Relaxed structures from a DFT study of the reaction Si-N + H2O → Si-OH + H-N of one molecule with one Si-N bond in amorphous SiBCN with 8% H (modelled as Si28B24N54C8H10)

They can include metastable forms, forms that only their symmetry keeps from distorting, and reference structures, such as a clean host or a free molecule. Many lattices were held, and may come from another functional. Learned potentials proposed many of the starting structures, and made any amorphous part.

A cell of the film after the reaction (24 B, 8 C, 12 H, 54 N, 1 O and 28 Si atoms), relaxed in r2SCAN+rVV10:
127
Lattice="10.8707 -0.2289 -0.0519 -0.2231 10.5665 0.1916 -0.0563 0.1841 11.2328" pbc="T T T"
H 8.932 4.206 0.098
H 7.063 0.051 0.231
N 10.846 -0.021 0.367
Si 5.063 7.003 0.486
N 2.249 1.139 0.617
H 2.359 3.874 0.628
N 3.254 4.353 0.57
Si 8.533 2.07 0.843
N 9.235 3.63 0.885
B 0.86 1.218 0.982
N 6.742 7.289 1.003
N 8.734 8.852 1.072
B 9.398 10.171 1.202
Si 5.774 2.974 1.593
N 7.021 1.894 1.723
N 3.922 6.772 1.675
N 4.173 10.123 1.685
N 9.031 0.673 1.752
Si 3.283 0.847 1.941
Si 3.931 5.074 2.047
N 0.561 2.102 2.053
B 9.32 4.238 2.201
Si 7.128 5.931 2.244
Si 7.604 8.405 2.344
N 4.362 2.185 2.49
C 5.807 4.596 2.493
N 8.72 5.458 2.572
Si 7.659 0.76 2.804
N 6.76 9.752 2.91
B 0.461 3.138 3.046
B 0.631 1.076 3.131
Si 5.053 9.65 3.119
N 10.025 3.499 3.221
Si 3.242 7.141 3.19
N 2.795 5.372 3.337
H 0.94 7.526 3.284
C 2.069 0.494 3.401
N 1.816 8.01 3.494
C 7.393 7.168 3.649
N 4.563 8.163 3.798
N 10.487 0.867 4.094
B 8.545 6.067 4.128
N 5.204 0.217 4.185
N 7.903 1.709 4.244
Si 4.75 1.826 4.189
B 2.314 1.861 4.304
Si 9.491 2.326 4.323
C 1.467 3.149 4.297
B 2.47 4.389 4.423
Si 6.235 4.493 4.442
Si 1.623 9.398 4.478
Si 5.863 7.4 4.636
N 5.236 5.831 4.898
N 9.783 6.587 4.885
N 7.839 4.955 4.988
H 10.433 5.805 5.01
N -0.001 9.459 5.137
B 0.129 0.302 5.268
N 3.389 1.792 5.274
C 5.758 2.883 5.285
H 5.045 10.318 5.287
B 7.072 1.98 5.441
N 3.258 4.528 5.596
B 0.638 2.535 5.678
B 4.033 5.773 5.656
N 10.147 2.79 5.858
Si 10.217 7.888 5.939
N 2.587 9.388 5.91
Si 2.857 0.451 6.276
N 6.123 8.065 6.253
C 0.985 1.105 6.39
Si 4.281 3.465 6.454
B 7.943 5.103 6.458
N 7.695 1.415 6.628
B 7.517 7.678 6.599
N 8.686 8.533 6.719
C 3.716 6.781 6.754
N 0.727 7.591 6.992
Si 9.065 2.49 7.123
B 5.065 7.503 7.068
Si 2.441 8.065 7.059
N 7.652 6.349 7.198
N 8.092 3.912 7.314
N 5.183 4.614 7.487
H 0.572 6.704 7.478
N 3.925 0.415 7.569
H 2.551 2.333 7.607
B 7.158 1.103 7.928
N 3.344 2.908 7.898
B 4.294 5.751 8.069
Si 0.347 0.757 8.162
Si 6.596 3.941 8.188
Si 8.603 9.237 8.329
N 9.902 1.703 8.477
N 5.22 7.098 8.526
N 7.983 0.116 8.643
N 3.047 8.667 8.611
C 6.25 2.144 8.732
N 10.21 9.599 8.716
Si 4.523 1.549 8.754
Si 6.995 6.636 8.795
H -0.007 9.048 8.835
B 2.71 3.875 8.909
B 2.96 10.181 8.906
N 1.8 0.482 9.064
N 3.347 5.146 9.207
B 8.778 1.19 9.306
B 4.188 8.062 9.262
N 6.993 5.074 9.506
N 7.801 8.046 9.477
N 1.736 3.163 9.68
N 4.002 0.217 9.866
Si 2.45 1.554 10.213
B 6.797 2.423 10.183
H 1.05 3.674 10.227
O 4.005 2.359 10.339
N 8.132 1.926 10.418
B 6.082 4.757 10.572
B 3.725 5.184 10.606
N 4.491 8.354 10.639
H 3.971 3.255 10.738
N 5.066 5.705 10.96
N 6.097 3.425 11.096
Si 7.456 8.671 11.076
N 6.345 9.992 11.227
H 0.141 10.304 11.202
Si 4.634 9.953 11.258

A cell of the film with the gas or its products, at a minimum along the reaction's path (24 B, 8 C, 12 H, 54 N, 1 O and 28 Si atoms), relaxed in r2SCAN+rVV10:
127
Lattice="10.8707 -0.2289 -0.0519 -0.2231 10.5665 0.1916 -0.0563 0.1841 11.2328" pbc="T T T"
H 7.149 0.175 0.057
H 8.961 4.295 0.075
N 10.786 0.139 0.203
Si 5.021 7.126 0.454
N 2.255 1.026 0.613
N 3.293 4.34 0.572
H 2.524 3.693 0.681
Si 8.542 2.155 0.789
B 0.863 1.262 0.923
N 9.257 3.703 0.853
N 6.719 7.389 0.978
N 8.743 8.944 1.021
B 9.406 10.27 1.138
Si 5.747 3.014 1.521
N 9.065 0.772 1.709
N 7.029 1.969 1.661
N 3.895 6.833 1.671
N 4.199 10.166 1.698
H 1.011 9.286 1.93
Si 3.304 0.886 1.97
N 0.635 2.143 2.018
Si 3.976 5.094 1.973
B 9.366 4.299 2.177
Si 7.151 5.994 2.201
Si 7.649 8.49 2.32
C 5.845 4.648 2.432
N 4.387 2.226 2.483
N 8.742 5.508 2.554
O 0.497 9.232 2.749
Si 7.694 0.853 2.752
N 6.803 9.837 2.885
B 0.533 3.177 3.022
B 0.71 1.126 3.118
Si 5.102 9.709 3.111
N 10.106 3.569 3.186
N 2.918 5.308 3.324
Si 3.453 7.039 3.293
H 1.114 7.29 3.342
C 2.152 0.595 3.447
C 7.434 7.235 3.614
N 4.638 8.215 3.795
N 1.88 7.641 3.935
N 10.553 0.933 4.072
B 8.566 6.131 4.103
N 5.237 0.254 4.19
N 7.962 1.802 4.185
Si 4.801 1.867 4.184
B 2.398 1.906 4.344
Si 9.565 2.388 4.287
C 1.532 3.179 4.297
Si 1.419 9.418 4.269
B 2.561 4.372 4.423
Si 6.261 4.537 4.399
Si 5.93 7.449 4.634
N 5.239 5.89 4.835
H 1.766 7.117 4.819
N 9.789 6.631 4.892
N 7.844 5.033 4.972
H 10.36 5.81 5.112
N -0.065 9.53 5.23
B 0.138 0.371 5.287
N 3.472 1.841 5.332
C 5.816 2.932 5.261
H 5.065 10.352 5.291
B 7.146 2.049 5.393
N 3.303 4.539 5.625
B 0.703 2.593 5.68
B 4.093 5.774 5.687
N 10.209 2.864 5.832
N 2.492 9.401 5.831
Si 10.188 7.933 5.96
Si 2.858 0.448 6.223
N 6.134 8.091 6.261
C 1.023 1.165 6.396
B 7.965 5.163 6.446
Si 4.312 3.444 6.473
N 7.791 1.468 6.569
B 7.521 7.717 6.626
C 3.725 6.812 6.742
N 8.674 8.575 6.737
N 0.727 7.556 6.941
Si 2.418 8.081 6.988
Si 9.132 2.561 7.099
B 5.065 7.541 7.069
N 7.668 6.394 7.216
N 8.149 3.978 7.3
N 5.243 4.705 7.41
H 0.587 6.657 7.408
N 3.955 0.237 7.562
B 7.245 1.164 7.867
N 3.584 2.797 7.945
Si 0.384 0.782 8.134
Si 6.628 3.994 8.137
B 4.307 5.752 8.061
Si 8.617 9.283 8.33
Si 4.585 1.527 8.525
N 9.966 1.762 8.471
N 5.208 7.171 8.54
N 8.04 0.182 8.615
C 6.304 2.176 8.622
N 2.968 8.633 8.613
N 10.233 9.633 8.688
B 2.771 10.093 8.664
Si 6.992 6.683 8.805
H 0.007 9.081 8.846
B 2.976 3.7 8.909
N 1.855 0.325 9.046
N 3.416 5.076 9.18
B 8.813 1.271 9.288
B 4.173 8.129 9.255
N 6.959 5.112 9.501
N 7.803 8.101 9.47
N 2.076 2.99 9.781
N 4.208 0.902 10.124
B 6.75 2.455 10.106
Si 2.532 1.371 10.208
N 8.112 2.016 10.369
H 1.514 3.53 10.429
B 6.011 4.791 10.534
B 3.748 5.128 10.589
N 4.449 8.548 10.619
N 5.942 3.414 10.987
N 5.039 5.791 10.961
H 0.055 10.448 11.038
Si 7.455 8.748 11.055
N 6.378 10.099 11.156
Si 4.683 10.18 11.252

A cell of the film after the reaction (24 B, 8 C, 12 H, 54 N, 1 O and 28 Si atoms), relaxed in r2SCAN+rVV10:
127
Lattice="10.8707 -0.2289 -0.0519 -0.2231 10.5665 0.1916 -0.0563 0.1841 11.2328" pbc="T T T"
H 7.157 0.19 0.061
H 8.956 4.315 0.075
N 10.78 0.158 0.19
Si 5.024 7.14 0.451
N 2.253 1.059 0.608
N 3.303 4.351 0.569
H 2.549 3.685 0.673
Si 8.536 2.173 0.784
B 0.861 1.266 0.92
N 9.25 3.722 0.853
N 6.723 7.406 0.98
N 8.755 8.953 1.039
B 9.406 10.296 1.131
Si 5.738 3.024 1.517
N 9.059 0.79 1.703
N 7.023 1.983 1.655
N 3.904 6.843 1.672
N 4.205 10.186 1.695
Si 3.289 0.886 1.965
N 0.625 2.145 2.019
Si 3.978 5.105 1.972
B 9.366 4.315 2.176
Si 7.152 6.006 2.2
Si 7.624 8.506 2.317
C 5.848 4.658 2.431
N 4.379 2.237 2.479
N 8.749 5.53 2.55
H -0.064 8.636 2.602
Si 7.69 0.872 2.748
O 0.629 9.311 2.684
N 6.798 9.857 2.886
B 0.532 3.183 3.017
B 0.708 1.13 3.117
Si 5.096 9.73 3.112
N 10.106 3.583 3.184
N 2.915 5.322 3.319
Si 3.459 7.055 3.289
H 1.151 7.207 3.391
C 2.148 0.604 3.451
C 7.43 7.25 3.612
N 4.637 8.235 3.796
N 1.887 7.643 3.959
N 10.547 0.939 4.071
B 8.564 6.15 4.1
N 5.235 0.272 4.193
N 7.96 1.821 4.18
Si 4.797 1.885 4.179
B 2.394 1.915 4.344
Si 9.566 2.398 4.283
C 1.531 3.189 4.293
Si 1.423 9.428 4.266
B 2.559 4.384 4.418
Si 6.26 4.552 4.397
Si 5.927 7.466 4.634
N 5.234 5.906 4.829
N 9.799 6.658 4.871
H 1.812 7.139 4.859
N 7.845 5.054 4.97
H 10.368 5.834 5.088
N -0.066 9.539 5.236
B 0.136 0.381 5.288
N 3.471 1.856 5.331
C 5.815 2.948 5.257
H 5.065 10.372 5.294
B 7.144 2.064 5.389
N 3.301 4.553 5.622
B 0.703 2.605 5.677
B 4.092 5.788 5.686
N 10.209 2.877 5.828
N 2.491 9.411 5.832
Si 10.191 7.947 5.969
Si 2.858 0.462 6.221
N 6.135 8.103 6.261
C 1.023 1.178 6.394
B 7.964 5.176 6.444
Si 4.31 3.456 6.468
N 7.79 1.48 6.564
B 7.521 7.73 6.626
C 3.725 6.826 6.743
N 8.674 8.586 6.739
N 0.728 7.564 6.946
Si 2.42 8.095 6.994
Si 9.132 2.572 7.094
B 5.066 7.553 7.07
N 7.671 6.407 7.215
N 8.148 3.99 7.295
N 5.244 4.719 7.404
H 0.59 6.665 7.415
N 3.958 0.25 7.558
B 7.246 1.176 7.863
N 3.588 2.811 7.941
Si 0.386 0.797 8.134
Si 6.628 4.006 8.132
B 4.31 5.764 8.059
Si 8.62 9.297 8.33
Si 4.586 1.54 8.521
N 9.966 1.776 8.466
N 5.213 7.185 8.539
N 8.041 0.195 8.613
C 6.305 2.189 8.618
N 2.973 8.648 8.615
N 10.236 9.646 8.683
B 2.775 10.109 8.665
Si 6.996 6.695 8.805
B 2.979 3.714 8.905
H 0.01 9.098 8.859
N 1.858 0.341 9.041
N 3.423 5.089 9.178
B 8.816 1.285 9.286
B 4.179 8.144 9.255
N 6.962 5.123 9.497
N 7.811 8.112 9.473
N 2.078 3.006 9.774
N 4.211 0.912 10.12
B 6.749 2.469 10.102
Si 2.532 1.386 10.207
N 8.112 2.033 10.364
H 1.521 3.545 10.426
B 6.014 4.804 10.531
B 3.756 5.141 10.587
N 4.46 8.563 10.617
N 5.941 3.427 10.982
N 5.046 5.808 10.957
Si 7.465 8.76 11.056
H 0.072 10.435 11.076
N 6.389 10.111 11.164
Si 4.689 10.196 11.253

A cell of the film with the gas or its products, at a minimum along the reaction's path (24 B, 8 C, 12 H, 54 N, 1 O and 28 Si atoms), relaxed in r2SCAN+rVV10:
127
Lattice="11.104 -0.0794 -0.009 -0.0814 11.1302 0.3757 -0.0096 0.3697 10.8631" pbc="T T T"
Si 5.922 3.852 0.41
N 5.604 5.515 0.414
C 2.457 7.548 0.434
N 9.084 8.984 0.525
N 3.86 10.175 0.543
B 8.112 7.875 0.669
N 10.746 3.329 0.778
N 2.237 4.806 0.8
N 10.942 10.345 1.139
Si 5.677 8.388 1.246
B 2.174 6.177 1.258
B 9.469 10.185 1.272
C 2.13 1.746 1.398
Si 3.898 2.274 1.45
Si 1.29 3.422 1.434
H 5.589 5.876 1.368
B 4.816 10.802 1.506
Si 2.903 9.028 1.565
N 7.142 7.548 1.74
N 8.954 0.062 1.766
Si 10.67 6.478 1.795
N 4.611 0.814 1.919
N 6.115 3.411 2.029
B 9.93 3.644 1.963
C 5.989 9.981 2.011
N 9.527 5.026 2.207
B 0.48 9.989 2.343
N 1.24 6.397 2.394
C 4.216 8.178 2.439
N 1.915 10.056 2.597
Si 2.076 0.565 2.847
N 3.87 3.437 2.798
B 5.06 4.233 2.849
N 9.89 7.521 2.812
Si 7.363 10.753 2.874
B 6.969 2.828 3.04
N 9.883 2.645 3.144
N 1.125 3.424 3.239
Si 10.034 0.139 3.26
B 0.164 2.349 3.347
B 8.441 5.093 3.253
B 5.133 9.186 3.313
B 9.61 8.822 3.353
N 0.465 0.997 3.481
N 5.282 5.452 3.46
Si 7.37 7.587 3.464
N 10.675 9.714 3.471
Si 4.884 0.664 3.644
C 6.77 1.231 3.619
N 7.8 3.855 3.694
Si 4.365 6.834 3.664
B 1.461 6.584 3.809
C 8.183 9.139 3.864
Si 2.714 2.982 3.967
B 9.816 6.652 3.975
N 3.168 1.26 4.086
N 8.385 6.265 4.16
N 5.806 7.931 4.222
N 2.807 6.556 4.536
N 4.818 10.132 4.506
N 8.965 0.131 4.633
Si 9.1 3.134 4.629
C 0.116 6.407 4.654
B 7.845 1.115 4.763
H 5.83 3.538 5.06
B 8.157 9.983 5.128
Si 0.594 4.622 5.212
H 6.068 5.74 5.22
N 2.253 3.901 5.35
Si 5.668 9.047 5.567
N 8.154 2.163 5.7
N 10.213 3.853 5.72
H 7.428 6.236 5.693
Si 2.856 5.413 5.885
N 5.88 3.283 6.047
O 6.505 6.11 6.027
H 0.729 9.223 6.137
N 7.16 9.729 6.136
B 7.307 3.09 6.421
Si 0.117 6.96 6.473
N 4.29 5.244 6.737
N 1.186 5.561 6.79
N 4.877 8.207 6.814
N 0.7 8.559 6.913
B 5.041 3.965 6.975
H 7.167 10.234 7.02
N 9.761 6.255 7.179
H 8.917 6.82 7.213
Si 9.622 4.506 7.272
H 4.113 8.724 7.25
N 7.973 3.957 7.445
Si 5.023 6.639 7.557
H 4.62 1.06 7.905
B 1.031 4.863 8.129
N 5.359 3.541 8.339
N 10.867 4.139 8.492
N 6.331 6.154 8.601
Si 1.192 8.971 8.555
Si 6.8 4.462 8.652
N 2.261 5.088 8.838
B 2.477 6.511 8.823
N 3.763 7.046 8.761
N 4.302 1.261 8.854
N 2.83 9.66 9.005
N 1.271 7.332 9.11
B 4.684 2.607 9.259
H 8.506 7.519 9.572
N -0.065 9.707 9.598
H 9.37 1.415 9.678
N 10.386 1.503 9.665
N 1.801 0.673 9.939
Si 10.993 3.119 9.937
Si 3.718 8.334 9.907
Si 3.199 11.111 9.914
N 1.584 3.076 10.121
Si 6.31 6.93 10.142
N 7.275 3.953 10.224
Si 2.796 4.302 10.235
N 7.962 7.355 10.416
N 5.386 8.409 10.408
Si 0.145 11.265 10.378
B 1.117 7.587 10.528
C 4.365 3.341 10.65
H 8.097 4.426 10.611
B 10.304 8.829 10.659
B 1.888 1.835 10.793
N 10.87 7.561 11.091

A cell of the film with the gas or its products, at a minimum along the reaction's path (24 B, 8 C, 12 H, 54 N, 1 O and 28 Si atoms), relaxed in r2SCAN+rVV10:
127
Lattice="11.104 -0.0794 -0.009 -0.0814 11.1302 0.3757 -0.0096 0.3697 10.8631" pbc="T T T"
Si 5.922 3.822 0.431
C 2.476 7.535 0.415
N 5.635 5.485 0.518
N 9.092 8.957 0.526
N 3.873 10.172 0.533
B 8.121 7.846 0.706
N 10.753 3.329 0.764
N 2.234 4.811 0.773
N 10.941 10.341 1.127
B 2.185 6.183 1.241
Si 5.683 8.38 1.255
B 9.471 10.163 1.264
C 2.126 1.764 1.4
Si 3.904 2.279 1.442
Si 1.29 3.44 1.43
H 5.751 5.82 1.476
Si 2.911 9.024 1.542
B 4.824 10.803 1.498
N 8.954 0.036 1.762
Si 10.67 6.468 1.779
N 7.139 7.544 1.779
N 4.604 0.814 1.913
B 9.929 3.633 1.948
C 5.994 9.982 2
N 6.084 3.377 2.054
N 9.53 5.01 2.201
B 0.485 9.979 2.326
N 1.247 6.392 2.377
C 4.211 8.176 2.425
N 1.922 10.059 2.573
Si 2.091 0.562 2.832
N 3.84 3.454 2.778
N 9.879 7.497 2.804
B 5.041 4.23 2.862
Si 7.367 10.729 2.879
B 6.964 2.792 3.045
N 9.884 2.625 3.12
Si 10.044 0.115 3.24
B 8.431 5.074 3.246
B 0.158 2.329 3.337
N 1.104 3.441 3.291
B 5.12 9.183 3.315
B 9.611 8.798 3.353
N 0.474 0.984 3.452
N 5.259 5.436 3.511
Si 7.351 7.562 3.52
N 10.684 9.69 3.455
Si 4.891 0.66 3.634
C 6.779 1.216 3.623
N 7.804 3.823 3.675
Si 4.369 6.848 3.654
B 1.457 6.597 3.791
C 8.192 9.115 3.89
Si 2.731 2.98 3.978
B 9.793 6.62 3.961
N 3.171 1.265 4.085
N 8.364 6.225 4.163
N 5.772 7.959 4.223
N 2.799 6.581 4.533
N 4.801 10.14 4.488
N 8.994 0.132 4.617
Si 9.112 3.113 4.611
C 0.115 6.389 4.629
B 7.86 1.097 4.767
H 6.023 3.815 5.036
Si 0.598 4.564 5.06
B 8.168 9.997 5.131
N 2.283 3.918 5.357
H 4.917 5.451 5.603
Si 5.664 9.084 5.583
N 8.191 2.147 5.709
N 10.239 3.837 5.687
Si 2.778 5.464 5.892
H 7.03 6.118 5.932
N 5.997 3.429 5.985
H 0.717 9.233 6.141
N 7.137 9.838 6.111
B 7.384 3.111 6.414
O 6.59 6.845 6.396
Si 0.12 6.955 6.448
N 4.436 5.322 6.53
N 1.218 5.604 6.793
B 5.113 3.96 6.937
N 4.839 8.393 6.886
N 0.706 8.552 6.902
H 8.89 6.743 6.965
H 7.158 10.322 7.004
N 9.768 6.257 7.163
Si 9.667 4.518 7.252
H 4.024 8.865 7.267
N 8.011 3.969 7.456
Si 5.262 6.812 7.499
H 4.612 1.036 7.895
B 1.077 4.874 8.106
N 5.344 3.504 8.279
N 10.912 4.153 8.472
Si 1.203 8.947 8.546
Si 6.802 4.424 8.675
N 6.289 6.065 8.727
N 3.828 7.047 8.692
N 4.294 1.247 8.842
N 2.35 5.057 8.769
B 2.554 6.5 8.773
N 2.831 9.649 9.004
N 1.32 7.299 9.095
B 4.668 2.592 9.235
N 10.4 1.504 9.648
H 8.514 7.435 9.622
N -0.053 9.691 9.593
H 9.383 1.418 9.671
N 1.808 0.671 9.948
Si 11.013 3.12 9.915
Si 3.742 8.305 9.876
Si 3.198 11.095 9.911
N 1.599 3.077 10.108
N 7.252 3.853 10.235
Si 2.811 4.3 10.216
Si 6.319 6.881 10.221
N 5.4 8.372 10.423
Si 0.152 11.256 10.368
N 7.975 7.3 10.476
B 1.14 7.56 10.507
C 4.371 3.339 10.627
H 8.109 4.273 10.606
B 10.31 8.809 10.647
B 1.89 1.839 10.793
N 10.886 7.54 11.07

A cell of the film after the reaction (24 B, 8 C, 12 H, 54 N, 1 O and 28 Si atoms), relaxed in r2SCAN+rVV10:
127
Lattice="11.104 -0.0794 -0.009 -0.0814 11.1302 0.3757 -0.0096 0.3697 10.8631" pbc="T T T"
Si 5.948 3.847 0.401
C 2.485 7.553 0.418
N 5.659 5.507 0.5
N 9.094 8.988 0.513
N 3.873 10.178 0.533
N 10.751 3.342 0.73
B 8.127 7.874 0.684
N 2.252 4.819 0.791
N 10.943 10.373 1.117
B 2.198 6.197 1.236
Si 5.691 8.387 1.252
B 9.471 10.192 1.252
C 2.142 1.779 1.401
Si 3.936 2.298 1.441
Si 1.287 3.442 1.389
H 5.755 5.835 1.462
B 4.821 10.806 1.499
Si 2.921 9.03 1.55
N 8.95 0.056 1.755
Si 10.681 6.491 1.767
N 7.155 7.561 1.763
N 4.596 0.814 1.915
B 9.925 3.646 1.909
N 6.062 3.359 2.022
C 5.993 9.988 2.006
N 9.547 5.026 2.174
B 0.485 10.002 2.316
N 1.259 6.409 2.363
C 4.227 8.182 2.435
N 1.923 10.068 2.568
Si 2.095 0.571 2.824
N 3.84 3.462 2.781
B 5.044 4.236 2.844
N 9.91 7.523 2.8
Si 7.367 10.742 2.874
B 6.953 2.803 3.021
N 9.869 2.629 3.077
Si 10.035 0.131 3.234
B 8.442 5.091 3.215
B 0.139 2.333 3.297
N 1.082 3.455 3.265
B 9.621 8.818 3.345
B 5.134 9.192 3.312
N 0.47 0.998 3.433
N 10.686 9.715 3.447
N 5.288 5.445 3.465
Si 7.378 7.571 3.501
Si 4.891 0.665 3.635
C 6.769 1.225 3.613
N 7.8 3.839 3.627
Si 4.392 6.842 3.655
B 1.478 6.604 3.772
B 9.814 6.631 3.942
C 8.201 9.129 3.877
Si 2.728 2.978 3.964
N 3.166 1.267 4.085
N 8.39 6.238 4.126
N 5.805 7.941 4.237
N 2.826 6.577 4.511
N 4.807 10.141 4.492
N 8.979 0.144 4.614
Si 9.097 3.123 4.57
C 0.143 6.38 4.607
B 7.851 1.12 4.753
Si 0.582 4.516 4.883
H 5.972 3.976 5.03
B 8.167 9.997 5.125
N 2.236 3.925 5.316
H 6.227 6.086 5.424
N 10.254 3.835 5.62
Si 5.66 9.08 5.576
N 8.173 2.178 5.678
Si 2.764 5.456 5.848
N 5.98 3.506 5.941
H 0.696 9.256 6.131
N 7.149 9.789 6.118
O 6.416 6.379 6.325
B 7.37 3.171 6.364
Si 0.152 6.948 6.427
N 1.288 5.686 6.838
H 8.898 6.674 6.782
N 4.845 8.316 6.846
B 5.109 3.942 6.939
N 4.172 5.162 6.877
N 0.703 8.569 6.886
H 7.168 10.28 7.008
N 9.777 6.258 7.107
Si 9.69 4.524 7.196
H 4.062 8.812 7.266
N 8.04 3.977 7.418
Si 5.203 6.717 7.47
H 3.584 4.992 7.75
H 4.661 1.018 7.917
B 1.083 4.923 8.1
N 5.434 3.449 8.268
N 10.926 4.174 8.437
Si 1.196 8.974 8.528
Si 6.847 4.45 8.636
N 6.293 6.095 8.704
N 3.806 7.068 8.712
N 4.313 1.249 8.848
N 2.327 5.098 8.838
B 2.518 6.552 8.806
N 2.832 9.67 8.999
N 1.297 7.344 9.108
B 4.712 2.591 9.232
H 9.396 1.442 9.571
N 10.412 1.526 9.61
H 8.511 7.484 9.59
N -0.055 9.723 9.58
N 1.815 0.693 9.944
Si 11.017 3.142 9.88
Si 3.746 8.333 9.877
Si 3.203 11.109 9.911
N 1.602 3.1 10.126
N 7.295 3.909 10.216
Si 2.826 4.311 10.248
Si 6.324 6.91 10.196
N 7.979 7.339 10.447
N 5.402 8.396 10.42
Si 0.156 11.282 10.355
B 1.14 7.606 10.517
C 4.393 3.355 10.614
H 8.124 4.375 10.595
B 10.311 8.843 10.637
B 1.899 1.852 10.797
N 10.89 7.582 11.073
